Relaxed structures: P4/nmm LaOCl(001) on I4/mmm Na4OI2(001)

5 cells of LaOCl(001) on 4 of Na4OI2(001), with [2-10] along [010]; the film is strained by +0.4% and +0.4% in the plane and −0.2% along its normal. The learned potential PET-MAD placed the film on the substrate, for up to three pairs of terminations. DFT then relaxed up to 6 Å on each side of the interface, with the rest of the substrate held and the rest of the film rigid, and the same atoms of each slab alone.

The interface (30 Cl, 24 I, 30 La, 48 Na and 42 O atoms), relaxed in r2SCAN+rVV10:
174
Lattice="9.2026 0 0 0 9.2026 0 0 0 56" pbc="T T F"
I 2.298 2.3 6.665
I 6.9 2.3 6.665
I 2.298 6.901 6.665
I 6.9 6.901 6.665
Na 0.001 4.6 6.862
Na 4.603 4.6 6.862
Na 0.001 9.201 6.862
Na 4.603 9.201 6.862
O 0.004 0.003 9.097
Na 2.307 0.005 9.088
O 4.605 0.003 9.097
Na 6.909 0.005 9.088
Na 4.595 2.302 9.092
Na 9.197 2.302 9.092
O 0.004 4.604 9.097
Na 2.307 4.606 9.088
O 4.605 4.604 9.097
Na 6.909 4.606 9.088
Na 4.595 6.904 9.092
Na 9.197 6.904 9.092
Na 0 0 11.343
Na 4.601 0 11.343
Na 0 4.601 11.343
Na 4.601 4.601 11.343
I 2.301 2.301 11.49
I 6.902 2.301 11.49
I 2.301 6.902 11.49
I 6.902 6.902 11.49
I 0 0 14.56
I 4.601 0 14.56
I 0 4.601 14.56
I 4.601 4.601 14.56
Na 2.301 2.301 14.707
Na 6.902 2.301 14.707
Na 2.301 6.902 14.707
Na 6.902 6.902 14.707
Na 2.301 0 16.963
Na 6.902 0 16.963
Na 0 2.301 16.963
O 2.301 2.301 16.963
Na 4.601 2.301 16.963
O 6.902 2.301 16.963
Na 2.301 4.601 16.963
Na 6.902 4.601 16.963
Na 0 6.902 16.963
O 2.301 6.902 16.963
Na 4.601 6.902 16.963
O 6.902 6.902 16.963
Na 2.301 2.301 19.219
Na 6.902 2.301 19.219
Na 2.301 6.902 19.219
Na 6.902 6.902 19.219
I 0 0 19.366
I 4.601 0 19.366
I 0 4.601 19.366
I 4.601 4.601 19.366
I 2.301 2.301 22.436
I 6.902 2.301 22.436
I 2.301 6.902 22.436
I 6.902 6.902 22.436
Na 0 0 22.584
Na 4.601 0 22.584
Na 0 4.601 22.584
Na 4.601 4.601 22.584
O 0.013 0.007 24.83
Na 2.311 0 24.837
O 4.599 0.011 24.84
Na 6.904 0.005 24.82
Na 0.001 2.3 24.825
O 0.009 4.589 24.836
Na 2.304 4.597 24.839
O 4.593 4.593 24.85
Na 6.898 4.601 24.839
Na 0.003 6.895 24.824
Na 4.594 6.901 24.836
Na 4.604 2.305 24.851
Na 0.032 9.193 27.049
Na 4.636 0.027 27.085
Na 0.004 4.569 27.073
Na 4.578 4.606 27.117
I 6.855 6.947 27.13
I 2.261 6.829 27.242
I 6.953 2.362 27.261
I 2.372 2.235 27.405
Cl 4.025 4.763 30.341
Cl 5.664 0.918 30.419
Cl 0.172 2.991 30.439
Cl 7.675 6.573 30.547
Cl 1.999 8.512 30.486
La 8.507 0.144 31.841
La 2.982 1.983 31.776
La 6.68 3.836 31.805
La 1.141 5.682 31.818
La 4.834 7.509 31.82
O 3.9 0.152 33.023
O 1.143 1.087 33.023
O 7.579 1.989 33.01
O 4.825 2.905 32.987
O 2.08 3.835 32.99
O 8.517 4.747 33.045
O 5.749 5.661 33.023
O 2.994 6.586 33.005
O 6.664 8.43 33.039
O 0.235 7.518 33.053
La 5.737 1.075 34.217
La 0.233 2.914 34.218
La 3.909 4.741 34.21
La 7.589 6.587 34.231
La 2.074 8.439 34.223
Cl 8.51 0.15 35.555
Cl 2.989 1.99 35.555
Cl 6.67 3.831 35.555
Cl 1.148 5.671 35.555
Cl 4.829 7.512 35.555
Cl 5.748 1.07 37.353
Cl 0.226 2.91 37.353
Cl 3.907 4.751 37.353
Cl 7.588 6.591 37.353
Cl 2.067 8.432 37.353
La 8.508 0.15 38.684
La 2.986 1.991 38.684
La 6.667 3.831 38.684
La 1.146 5.672 38.684
La 4.827 7.512 38.684
O 3.908 0.151 39.891
O 1.145 1.07 39.891
O 7.589 1.991 39.891
O 4.826 2.91 39.891
O 2.068 3.832 39.891
O 8.507 4.751 39.891
O 5.749 5.672 39.891
O 2.986 6.592 39.891
O 0.227 7.513 39.891
O 6.667 8.432 39.891
La 5.749 1.072 41.097
La 0.228 2.912 41.097
La 3.909 4.753 41.097
La 7.59 6.593 41.097
La 2.068 8.434 41.097
Cl 8.51 0.15 42.428
Cl 2.989 1.99 42.428
Cl 6.67 3.831 42.428
Cl 1.148 5.671 42.428
Cl 4.829 7.512 42.428
Cl 5.748 1.07 44.226
Cl 0.226 2.91 44.226
Cl 3.907 4.751 44.226
Cl 7.588 6.591 44.226
Cl 2.067 8.432 44.226
La 8.51 0.151 45.575
La 2.989 1.992 45.575
La 6.67 3.832 45.575
La 1.148 5.673 45.575
La 4.829 7.513 45.575
O 3.91 0.149 46.777
O 1.15 1.07 46.774
O 7.591 1.99 46.777
O 4.831 2.91 46.774
O 2.07 3.83 46.777
O 8.512 4.751 46.774
O 5.751 5.671 46.777
O 2.99 6.592 46.774
O 0.229 7.511 46.777
O 6.671 8.432 46.774
La 5.751 1.072 47.98
La 0.23 2.913 47.98
La 3.911 4.753 47.98
La 7.592 6.594 47.98
La 2.07 8.434 47.98
Cl 8.507 0.147 49.389
Cl 2.985 1.988 49.389
Cl 6.666 3.828 49.389
Cl 1.144 5.668 49.389
Cl 4.826 7.509 49.389

The strained slab of P4/nmm LaOCl(001) alone (30 Cl, 30 La and 30 O atoms), relaxed in r2SCAN+rVV10:
90
Lattice="9.2026 0 0 0 9.2026 0 0 0 32" pbc="T T F"
Cl 5.756 1.064 6.527
Cl 0.234 2.905 6.527
Cl 3.915 4.745 6.527
Cl 7.597 6.587 6.527
Cl 2.075 8.427 6.527
La 8.518 0.147 7.921
La 2.996 1.989 7.921
La 6.677 3.829 7.921
La 1.155 5.67 7.921
La 4.837 7.511 7.921
O 3.917 0.146 9.127
O 1.155 1.066 9.127
O 7.597 1.987 9.127
O 4.836 2.907 9.127
O 2.075 3.827 9.127
O 8.517 4.748 9.127
O 5.757 5.668 9.127
O 2.996 6.588 9.126
O 0.235 7.508 9.126
O 6.677 8.428 9.127
La 5.757 1.067 10.332
La 0.235 2.908 10.332
La 3.916 4.749 10.332
La 7.597 6.588 10.332
La 2.075 8.429 10.332
Cl 8.517 0.146 11.666
Cl 2.995 1.986 11.666
Cl 6.676 3.827 11.666
Cl 1.154 5.667 11.666
Cl 4.835 7.508 11.666
Cl 5.754 1.066 13.464
Cl 0.233 2.906 13.464
Cl 3.914 4.747 13.464
Cl 7.595 6.587 13.464
Cl 2.073 8.428 13.464
La 8.514 0.146 14.795
La 2.993 1.986 14.795
La 6.674 3.827 14.795
La 1.152 5.668 14.795
La 4.833 7.508 14.795
O 3.915 0.147 16.003
O 1.152 1.066 16.002
O 7.596 1.987 16.003
O 4.832 2.906 16.002
O 2.074 3.828 16.003
O 8.514 4.747 16.002
O 5.755 5.668 16.003
O 2.992 6.587 16.002
O 0.234 7.509 16.003
O 6.673 8.428 16.002
La 5.756 1.067 17.208
La 0.234 2.908 17.208
La 3.915 4.749 17.208
La 7.596 6.589 17.208
La 2.075 8.43 17.208
Cl 8.517 0.146 18.539
Cl 2.995 1.986 18.539
Cl 6.676 3.827 18.539
Cl 1.154 5.667 18.539
Cl 4.835 7.508 18.539
Cl 5.754 1.066 20.337
Cl 0.233 2.906 20.337
Cl 3.914 4.747 20.337
Cl 7.595 6.587 20.337
Cl 2.073 8.428 20.337
La 8.517 0.147 21.686
La 2.995 1.988 21.686
La 6.676 3.828 21.686
La 1.155 5.669 21.686
La 4.835 7.509 21.686
O 3.917 0.145 22.889
O 1.156 1.066 22.885
O 7.598 1.986 22.889
O 4.837 2.906 22.885
O 2.076 3.826 22.889
O 8.518 4.747 22.885
O 5.758 5.667 22.889
O 2.997 6.587 22.885
O 0.236 7.507 22.889
O 6.678 8.428 22.885
La 5.758 1.068 24.091
La 0.236 2.909 24.091
La 3.917 4.749 24.091
La 7.598 6.59 24.091
La 2.076 8.43 24.091
Cl 8.513 0.143 25.5
Cl 2.991 1.983 25.5
Cl 6.673 3.824 25.5
Cl 1.151 5.664 25.5
Cl 4.832 7.505 25.5
